Relaxed structures from a DFT study of the etch step HF(g) → F (on 1 W) + H (on 1 O) (HF splitting its H-F bond, starting over W and O) on bare monoclinic WO3(001)

They can include metastable forms and reference structures, such as a clean host or a free molecule. Learned potentials proposed many of the starting structures, and made any amorphous part.

A slab (FHO96W32), relaxed in r2SCAN+rVV10 with the first 64 atoms held:
130
Lattice="10.4162 0 0 -0.0416 10.4161 0 0 0 30" pbc="T T F"
O 4.424 1.112 6
O 9.318 1.441 6.007
O 9.612 6.32 6
O 4.089 6.649 6.007
W 4.149 1.048 7.661
W 9.277 1.123 7.662
O 8.126 4.812 7.746
O 2.88 4.854 7.699
W 4.048 6.331 7.662
W 9.336 6.256 7.661
O 2.897 10.02 7.746
O 8.067 10.062 7.699
O 2.665 2.281 7.782
O 5.561 5.127 7.781
O 7.852 7.489 7.782
O 0.332 10.335 7.781
O 7.856 2.3 8.171
O 0.109 2.528 8.24
O 5.28 2.561 8.194
O 0.368 5.108 8.168
O 2.628 7.508 8.171
O 5.297 7.737 8.24
O 0.051 7.769 8.194
O 5.555 10.316 8.168
W 1.564 3.659 8.407
W 6.673 3.763 8.408
W 6.751 8.867 8.407
W 1.444 8.971 8.408
O 9.296 0.739 9.964
O 3.805 1.02 9.976
O 4.067 5.947 9.964
O 8.992 6.228 9.976
O 1.916 3.687 10.095
O 6.723 4.072 10.104
O 7.103 8.895 10.095
O 1.494 9.28 10.104
W 4.215 0.994 11.665
W 9.344 1.102 11.664
O 0.459 2.131 11.727
O 5.624 2.179 11.666
O 8.207 2.538 11.728
O 0.05 4.708 11.725
W 9.402 6.202 11.665
W 4.115 6.31 11.664
O 5.646 7.339 11.727
O 0.395 7.387 11.666
O 2.979 7.746 11.728
O 5.237 9.916 11.725
O 3.039 2.491 12.233
O 5.211 4.751 12.222
O 2.626 5.152 12.223
O 8.226 7.699 12.233
O -0.018 9.959 12.222
O 7.813 10.36 12.223
W 1.601 3.622 12.293
W 6.707 3.693 12.293
O 7.883 5.107 12.284
W 6.788 8.83 12.293
W 1.478 8.902 12.293
O 2.654 10.315 12.284
O 4.554 1.029 13.857
O 9.432 1.367 13.868
O 9.741 6.237 13.857
O 4.203 6.575 13.868
O 6.734 3.242 13.973
O 1.203 3.585 13.987
O 1.508 8.456 13.979
O 6.39 8.79 13.987
W 9.464 0.913 15.547
W 4.156 0.977 15.55
O 3.066 4.715 15.546
W 4.242 6.117 15.546
O 8.251 9.921 15.544
O 2.725 2.122 15.613
O 8.323 4.659 15.586
O 5.749 5.078 15.599
W 9.341 6.176 15.558
O 7.922 7.336 15.631
O 3.097 9.872 15.59
O 0.514 10.285 15.611
O 7.968 2.08 16.112
O 5.293 2.488 16.133
O 0.493 5.117 16.117
O 2.745 7.291 16.12
O 0.079 7.693 16.147
O 5.676 10.331 16.1
O 0.135 2.435 16.182
W 6.82 3.504 16.173
W 1.545 3.608 16.176
O 5.325 7.642 16.181
W 1.596 8.713 16.164
W 6.728 8.823 16.176
O 9.437 0.534 17.712
O 4.25 5.716 17.714
O 9.012 6.067 17.749
O 3.845 0.888 17.756
O 1.981 3.574 17.858
O 6.885 3.897 17.866
O 7.119 8.834 17.868
O 1.694 9.138 17.862
O 0.449 7.331 19.298
W 9.485 0.851 19.407
W 4.223 0.966 19.44
W 4.281 6.045 19.407
W 9.442 6.186 19.427
O 5.642 2.094 19.549
O 8.306 2.312 19.608
O 0.197 4.693 19.586
O 3.092 7.515 19.565
O 0.467 2.038 19.656
O 5.659 7.258 19.655
O 5.342 9.919 19.733
O 5.397 4.691 20.049
O 8.285 7.56 19.97
W 1.678 8.711 20.033
O 0.155 9.882 19.985
O 3.078 2.292 20.079
O 2.839 5 20.09
O 8.011 10.227 20.113
W 6.935 3.53 20.159
W 1.604 3.562 20.161
O 8.097 4.962 20.162
W 6.811 8.761 20.182
O 2.84 10.131 20.206
O 1.426 8.137 21.643
F 10.071 6.386 21.66
O 6.87 3.144 21.8
O 1.308 3.533 21.819
H 0.361 7.062 21.789
O 6.58 8.658 21.848

A slab (FHO96W32), relaxed in r2SCAN+rVV10 with the first 64 atoms held:
130
Lattice="10.4162 0 0 -0.0416 10.4161 0 0 0 30" pbc="T T F"
O 4.424 1.112 6
O 9.318 1.441 6.007
O 9.612 6.32 6
O 4.089 6.649 6.007
W 4.149 1.048 7.661
W 9.277 1.123 7.662
O 8.126 4.812 7.746
O 2.88 4.854 7.699
W 4.048 6.331 7.662
W 9.336 6.256 7.661
O 2.897 10.02 7.746
O 8.067 10.062 7.699
O 2.665 2.281 7.782
O 5.561 5.127 7.781
O 7.852 7.489 7.782
O 0.332 10.335 7.781
O 7.856 2.3 8.171
O 0.109 2.528 8.24
O 5.28 2.561 8.194
O 0.368 5.108 8.168
O 2.628 7.508 8.171
O 5.297 7.737 8.24
O 0.051 7.769 8.194
O 5.555 10.316 8.168
W 1.564 3.659 8.407
W 6.673 3.763 8.408
W 6.751 8.867 8.407
W 1.444 8.971 8.408
O 9.296 0.739 9.964
O 3.805 1.02 9.976
O 4.067 5.947 9.964
O 8.992 6.228 9.976
O 1.916 3.687 10.095
O 6.723 4.072 10.104
O 7.103 8.895 10.095
O 1.494 9.28 10.104
W 4.215 0.994 11.665
W 9.344 1.102 11.664
O 0.459 2.131 11.727
O 5.624 2.179 11.666
O 8.207 2.538 11.728
O 0.05 4.708 11.725
W 9.402 6.202 11.665
W 4.115 6.31 11.664
O 5.646 7.339 11.727
O 0.395 7.387 11.666
O 2.979 7.746 11.728
O 5.237 9.916 11.725
O 3.039 2.491 12.233
O 5.211 4.751 12.222
O 2.626 5.152 12.223
O 8.226 7.699 12.233
O -0.018 9.959 12.222
O 7.813 10.36 12.223
W 1.601 3.622 12.293
W 6.707 3.693 12.293
O 7.883 5.107 12.284
W 6.788 8.83 12.293
W 1.478 8.902 12.293
O 2.654 10.315 12.284
O 4.554 1.029 13.857
O 9.432 1.367 13.868
O 9.741 6.237 13.857
O 4.203 6.575 13.868
O 6.744 3.255 13.976
O 1.199 3.593 13.99
O 1.512 8.464 13.976
O 6.381 8.801 13.985
W 9.455 0.915 15.548
W 4.152 0.995 15.55
O 3.062 4.715 15.543
W 4.231 6.125 15.548
O 8.243 9.927 15.533
O 2.714 2.122 15.588
O 8.323 4.68 15.642
O 5.741 5.084 15.613
W 9.337 6.211 15.558
O 7.908 7.346 15.587
O 3.095 9.879 15.617
O 0.507 10.292 15.626
O 7.965 2.088 16.112
O 5.288 2.492 16.104
O 0.488 5.117 16.139
O 2.741 7.292 16.112
O 0.074 7.7 16.117
O 5.67 10.334 16.127
O 0.13 2.441 16.182
W 6.818 3.516 16.177
W 1.534 3.615 16.163
O 5.323 7.648 16.183
W 1.601 8.727 16.179
W 6.722 8.831 16.175
O 9.409 0.531 17.72
O 4.223 5.757 17.713
O 3.831 0.95 17.758
O 2.006 3.543 17.848
O 9.012 6.214 17.752
O 6.829 3.862 17.879
O 7.169 8.809 17.855
O 1.663 9.102 17.876
W 4.204 0.894 19.443
W 9.474 0.856 19.414
O 0.178 4.676 19.35
W 4.278 6.091 19.405
W 9.435 6.106 19.431
O 0.434 7.319 19.549
O 0.444 2.062 19.585
O 5.675 7.289 19.562
O 5.351 9.931 19.601
O 5.569 2.128 19.679
O 8.27 2.312 19.669
O 3.101 7.548 19.705
W 1.646 3.548 20.049
O 2.785 5.028 19.989
O 8.036 4.965 20.046
O 0.134 9.922 20.05
O 5.356 4.747 20.093
O 8.3 7.541 20.105
O 7.985 10.235 20.102
O 3.034 2.326 20.155
W 6.87 3.504 20.179
W 1.636 8.694 20.174
W 6.866 8.721 20.161
O 2.813 10.195 20.16
O 1.102 3.761 21.672
F 10.011 5.807 21.696
O 6.882 3.24 21.844
H 0.154 5.02 21.833
O 1.574 8.382 21.828
O 6.475 8.689 21.802

A slab (FHO96W32), relaxed in r2SCAN+rVV10 with the first 64 atoms held:
130
Lattice="10.4162 0 0 -0.0416 10.4161 0 0 0 30" pbc="T T F"
O 4.424 1.112 6
O 9.318 1.441 6.007
O 9.612 6.32 6
O 4.089 6.649 6.007
W 4.149 1.048 7.661
W 9.277 1.123 7.662
O 8.126 4.812 7.746
O 2.88 4.854 7.699
W 4.048 6.331 7.662
W 9.336 6.256 7.661
O 2.897 10.02 7.746
O 8.067 10.062 7.699
O 2.665 2.281 7.782
O 5.561 5.127 7.781
O 7.852 7.489 7.782
O 0.332 10.335 7.781
O 7.856 2.3 8.171
O 0.109 2.528 8.24
O 5.28 2.561 8.194
O 0.368 5.108 8.168
O 2.628 7.508 8.171
O 5.297 7.737 8.24
O 0.051 7.769 8.194
O 5.555 10.316 8.168
W 1.564 3.659 8.407
W 6.673 3.763 8.408
W 6.751 8.867 8.407
W 1.444 8.971 8.408
O 9.296 0.739 9.964
O 3.805 1.02 9.976
O 4.067 5.947 9.964
O 8.992 6.228 9.976
O 1.916 3.687 10.095
O 6.723 4.072 10.104
O 7.103 8.895 10.095
O 1.494 9.28 10.104
W 4.215 0.994 11.665
W 9.344 1.102 11.664
O 0.459 2.131 11.727
O 5.624 2.179 11.666
O 8.207 2.538 11.728
O 0.05 4.708 11.725
W 9.402 6.202 11.665
W 4.115 6.31 11.664
O 5.646 7.339 11.727
O 0.395 7.387 11.666
O 2.979 7.746 11.728
O 5.237 9.916 11.725
O 3.039 2.491 12.233
O 5.211 4.751 12.222
O 2.626 5.152 12.223
O 8.226 7.699 12.233
O -0.018 9.959 12.222
O 7.813 10.36 12.223
W 1.601 3.622 12.293
W 6.707 3.693 12.293
O 7.883 5.107 12.284
W 6.788 8.83 12.293
W 1.478 8.902 12.293
O 2.654 10.315 12.284
O 4.554 1.029 13.857
O 9.432 1.367 13.868
O 9.741 6.237 13.857
O 4.203 6.575 13.868
O 6.732 3.242 13.974
O 1.203 3.583 13.987
O 1.505 8.457 13.979
O 6.392 8.789 13.987
W 9.461 0.915 15.548
W 4.158 0.972 15.55
O 3.065 4.715 15.546
W 4.239 6.119 15.547
O 8.249 9.923 15.546
O 2.727 2.122 15.613
O 8.322 4.659 15.582
O 5.746 5.078 15.602
W 9.344 6.171 15.558
O 7.926 7.337 15.636
O 3.095 9.872 15.584
O 0.51 10.285 15.615
O 7.968 2.083 16.111
O 5.293 2.485 16.137
O 0.494 5.113 16.115
O 2.747 7.294 16.116
O 5.675 10.328 16.101
O 0.135 2.432 16.184
W 6.816 3.505 16.172
W 1.548 3.603 16.176
O 5.327 7.64 16.182
O 0.081 7.689 16.151
W 1.593 8.714 16.163
W 6.731 8.819 16.18
O 9.426 0.536 17.722
O 4.239 5.725 17.716
O 9.014 6.057 17.748
O 3.837 0.882 17.752
O 1.981 3.57 17.86
O 6.885 3.901 17.864
O 7.122 8.835 17.872
O 1.695 9.14 17.859
O 0.149 7.627 19.343
W 9.427 0.904 19.408
W 4.178 0.999 19.441
W 4.22 6.101 19.4
W 9.4 6.215 19.433
O 2.782 7.302 19.541
O 8.002 2.098 19.607
O 0.18 2.322 19.609
O 5.354 2.377 19.578
O 0.414 4.98 19.574
O 5.363 7.537 19.616
O 5.539 10.196 19.726
O 7.985 7.327 19.99
W 1.619 8.762 20.041
O 0.363 10.19 20.016
O 2.793 2.082 20.086
O 8.303 4.747 20.131
O 3.04 4.792 20.132
O 5.601 4.992 20.052
W 1.578 3.593 20.161
W 6.877 3.576 20.16
W 6.774 8.784 20.189
O 3.034 9.936 20.179
O 8.21 10.011 20.152
F 9.97 6.479 21.681
O 1.341 8.217 21.657
O 6.777 3.215 21.805
O 1.24 3.595 21.812
H 0.264 7.15 21.807
O 6.488 8.711 21.848

A slab (FHO96W32), relaxed in r2SCAN+rVV10 with the first 64 atoms held:
130
Lattice="10.4162 0 0 -0.0416 10.4161 0 0 0 30" pbc="T T F"
O 4.424 1.112 6
O 9.318 1.441 6.007
O 9.612 6.32 6
O 4.089 6.649 6.007
W 4.149 1.048 7.661
W 9.277 1.123 7.662
O 8.126 4.812 7.746
O 2.88 4.854 7.699
W 4.048 6.331 7.662
W 9.336 6.256 7.661
O 2.897 10.02 7.746
O 8.067 10.062 7.699
O 2.665 2.281 7.782
O 5.561 5.127 7.781
O 7.852 7.489 7.782
O 0.332 10.335 7.781
O 7.856 2.3 8.171
O 0.109 2.528 8.24
O 5.28 2.561 8.194
O 0.368 5.108 8.168
O 2.628 7.508 8.171
O 5.297 7.737 8.24
O 0.051 7.769 8.194
O 5.555 10.316 8.168
W 1.564 3.659 8.407
W 6.673 3.763 8.408
W 6.751 8.867 8.407
W 1.444 8.971 8.408
O 9.296 0.739 9.964
O 3.805 1.02 9.976
O 4.067 5.947 9.964
O 8.992 6.228 9.976
O 1.916 3.687 10.095
O 6.723 4.072 10.104
O 7.103 8.895 10.095
O 1.494 9.28 10.104
W 4.215 0.994 11.665
W 9.344 1.102 11.664
O 0.459 2.131 11.727
O 5.624 2.179 11.666
O 8.207 2.538 11.728
O 0.05 4.708 11.725
W 9.402 6.202 11.665
W 4.115 6.31 11.664
O 5.646 7.339 11.727
O 0.395 7.387 11.666
O 2.979 7.746 11.728
O 5.237 9.916 11.725
O 3.039 2.491 12.233
O 5.211 4.751 12.222
O 2.626 5.152 12.223
O 8.226 7.699 12.233
O -0.018 9.959 12.222
O 7.813 10.36 12.223
W 1.601 3.622 12.293
W 6.707 3.693 12.293
O 7.883 5.107 12.284
W 6.788 8.83 12.293
W 1.478 8.902 12.293
O 2.654 10.315 12.284
O 4.554 1.029 13.857
O 9.432 1.367 13.868
O 9.741 6.237 13.857
O 4.203 6.575 13.868
O 6.751 3.252 13.975
O 1.186 3.6 13.984
O 1.52 8.455 13.974
O 6.382 8.809 13.988
W 9.47 0.912 15.546
W 4.14 1.01 15.543
O 2.7 2.12 15.543
O 3.06 4.712 15.529
W 4.236 6.116 15.544
O 5.742 5.077 15.605
W 9.337 6.224 15.571
O 7.905 7.35 15.58
O 3.105 9.874 15.604
O 8.24 9.93 15.55
O 0.514 10.287 15.597
O 8.323 4.685 15.663
O 7.966 2.081 16.114
O 5.286 2.489 16.086
O 2.745 7.283 16.122
O 0.08 7.708 16.111
O 0.126 2.438 16.177
W 6.829 3.508 16.168
W 1.531 3.62 16.158
O 0.486 5.121 16.152
O 5.323 7.642 16.178
W 1.617 8.725 16.161
W 6.716 8.833 16.172
O 5.657 10.326 16.158
O 9.46 0.529 17.713
O 3.752 1.016 17.728
O 4.23 5.725 17.713
O 2.033 3.525 17.821
O 9.033 6.237 17.788
O 6.813 3.833 17.874
O 7.171 8.766 17.861
O 1.682 9.138 17.85
O 0.169 4.593 19.341
W 9.492 0.818 19.413
W 4.117 0.966 19.412
W 4.272 6.031 19.409
O 0.508 7.302 19.405
W 9.487 6.03 19.486
O 5.272 9.901 19.512
O 0.493 2.017 19.637
O 5.625 2.037 19.646
O 5.73 7.222 19.587
O 8.333 2.326 19.666
O 3.179 7.569 19.671
O 7.981 4.975 19.98
O 2.751 5.052 19.999
O 0.119 9.878 20.037
O 7.937 10.252 20.009
O 3.11 2.378 20.137
W 1.614 3.534 20.11
W 6.892 3.46 20.143
O 5.329 4.672 20.063
W 1.648 8.63 20.095
W 6.681 8.819 20.064
O 2.798 10.213 20.11
O 8.358 7.649 20.198
H 8.68 7.68 21.115
F 9.851 6.106 21.394
O 1.22 3.611 21.745
O 1.56 8.314 21.747
O 6.417 8.794 21.732
O 6.889 3.219 21.813

A slab (FHO96W32), relaxed in r2SCAN+rVV10 with the first 64 atoms held:
130
Lattice="10.4162 0 0 -0.0416 10.4161 0 0 0 30" pbc="T T F"
O 4.424 1.112 6
O 9.318 1.441 6.007
O 9.612 6.32 6
O 4.089 6.649 6.007
W 4.149 1.048 7.661
W 9.277 1.123 7.662
O 8.126 4.812 7.746
O 2.88 4.854 7.699
W 4.048 6.331 7.662
W 9.336 6.256 7.661
O 2.897 10.02 7.746
O 8.067 10.062 7.699
O 2.665 2.281 7.782
O 5.561 5.127 7.781
O 7.852 7.489 7.782
O 0.332 10.335 7.781
O 7.856 2.3 8.171
O 0.109 2.528 8.24
O 5.28 2.561 8.194
O 0.368 5.108 8.168
O 2.628 7.508 8.171
O 5.297 7.737 8.24
O 0.051 7.769 8.194
O 5.555 10.316 8.168
W 1.564 3.659 8.407
W 6.673 3.763 8.408
W 6.751 8.867 8.407
W 1.444 8.971 8.408
O 9.296 0.739 9.964
O 3.805 1.02 9.976
O 4.067 5.947 9.964
O 8.992 6.228 9.976
O 1.916 3.687 10.095
O 6.723 4.072 10.104
O 7.103 8.895 10.095
O 1.494 9.28 10.104
W 4.215 0.994 11.665
W 9.344 1.102 11.664
O 0.459 2.131 11.727
O 5.624 2.179 11.666
O 8.207 2.538 11.728
O 0.05 4.708 11.725
W 9.402 6.202 11.665
W 4.115 6.31 11.664
O 5.646 7.339 11.727
O 0.395 7.387 11.666
O 2.979 7.746 11.728
O 5.237 9.916 11.725
O 3.039 2.491 12.233
O 5.211 4.751 12.222
O 2.626 5.152 12.223
O 8.226 7.699 12.233
O -0.018 9.959 12.222
O 7.813 10.36 12.223
W 1.601 3.622 12.293
W 6.707 3.693 12.293
O 7.883 5.107 12.284
W 6.788 8.83 12.293
W 1.478 8.902 12.293
O 2.654 10.315 12.284
O 4.554 1.029 13.857
O 9.432 1.367 13.868
O 9.741 6.237 13.857
O 4.203 6.575 13.868
O 6.731 3.243 13.977
O 1.197 3.583 13.986
O 1.504 8.443 13.972
O 6.388 8.791 13.987
W 9.472 0.906 15.544
W 4.144 0.966 15.542
O 3.07 4.707 15.533
W 4.239 6.114 15.545
O 8.248 9.923 15.536
O 2.722 2.119 15.588
O 8.32 4.655 15.587
O 5.748 5.072 15.612
W 9.338 6.173 15.569
O 7.923 7.336 15.642
O 3.098 9.86 15.553
O 0.515 10.277 15.59
O 7.97 2.076 16.118
O 0.498 5.11 16.112
O 2.749 7.28 16.115
O 5.667 10.335 16.096
O 0.138 2.426 16.184
O 5.295 2.482 16.156
W 6.82 3.497 16.174
W 1.545 3.604 16.16
O 5.327 7.642 16.175
O 0.08 7.686 16.156
W 1.599 8.706 16.162
W 6.722 8.827 16.163
O 9.474 0.494 17.707
O 3.759 0.852 17.727
O 4.245 5.732 17.711
O 2.009 3.564 17.837
O 9.049 6.057 17.779
O 1.72 9.156 17.839
O 6.914 3.9 17.877
O 7.103 8.865 17.857
O 0.541 7.32 19.295
W 9.554 0.797 19.403
W 4.122 0.912 19.41
W 4.326 6.015 19.41
O 5.666 2.011 19.469
O 0.174 4.636 19.492
W 9.516 6.247 19.476
O 0.524 1.987 19.622
O 8.376 2.342 19.59
O 5.691 7.236 19.631
O 3.152 7.54 19.66
O 5.306 9.911 19.698
O 8.304 7.633 19.872
O 3.147 2.35 20.026
O 5.374 4.624 20
O 0.136 9.821 20.004
W 6.862 3.322 20.053
W 1.592 3.595 20.101
O 2.813 5.035 20.057
W 1.722 8.65 20.119
W 6.82 8.791 20.13
O 7.984 10.287 20.085
O 7.982 5 20.249
O 2.793 10.196 20.198
H 8.096 5.193 21.195
F 9.801 6.188 21.399
O 6.826 3.049 21.72
O 1.566 8.257 21.748
O 1.285 3.534 21.758
O 6.596 8.653 21.797
